Tetragonal TiNi6As from first principles

This crystal was built from TiNi6Sb (P4/mmm; itself a constructed crystal) by replacing Sb by As.

Method
We optimised the atoms and lattice with plane-wave r2SCAN in VASP, keeping the symmetry. For comparison we relaxed it with PBEsol (VASP) and the machine-learned potential MACE-MPA-0.

Computing times, on virtual CPUs of a shared AMD EPYC server
Method | k-points | One run
r2SCAN (VASP) | 10×10×5 | not given
PBEsol (VASP) | 10×10×5 | not given
MACE-MPA-0 | n/a | under 1 s on 1 CPU
PBEsol+DMFT (w2dynamics) | 14×14×6 | 12 min on 16 CPUs
One run is the wall time to compute the 8-atom cell from scratch, at fixed geometry with those k-points, plus any analysis of its bands, orbitals and charges, which differs between methods. DMFT's k-points and times are for primitive cells, which can have fewer atoms, and one run covers its bands and all the iterations of its loop.

The properties listed below are for a state with no moment on Ni. The density of states is a broadened average over interpolated bands, and can be 20% or more from the value at the Fermi level itself.

Structure
The crystal is tetragonal, P4/mmm (No. 123), with a = 3.560 Å, c = 7.133 Å. Its sites are Ti 1a (0, 0, 0); Ni 1c (1/2, 1/2, 0), 1d (1/2, 1/2, 1/2), 4i (0, 1/2, 0.251); As 1b (0, 0, 1/2).

Stability
At 0 K, PBEsol finds no imaginary vibration at the zone centre.

Properties
Formation energy (eV/atom): r2SCAN gives −0.303, PBEsol gives −0.364, MACE-MPA-0 gives −0.322
Volume per atom (Å³): r2SCAN gives 11.30, PBEsol gives 11.16, MACE-MPA-0 gives 11.68
Bulk modulus (GPa): MACE-MPA-0 gives 184
Density of states at E_F (states/eV per atom): r2SCAN gives 0.54, PBEsol gives 0.54
Highest phonon at Γ (cm⁻¹): PBEsol gives 292, MACE-MPA-0 gives 279

It has no band gap in r2SCAN, and the states at the Fermi level are mainly Ni d. Dynamical mean-field theory (PBEsol+DMFT in w2dynamics; U = 8.5 eV and J = 0.93 eV on Ni d; U = 3.7 eV and J = 0.57 eV on Ti d; a static U of 2 eV on As p) describes the paramagnet at 600 K. Such results depend on U and J, and some true Mott insulators stay metals. The paramagnet is a Fermi liquid. It has a mass enhancement of 1.4 and no large unscreened d moment.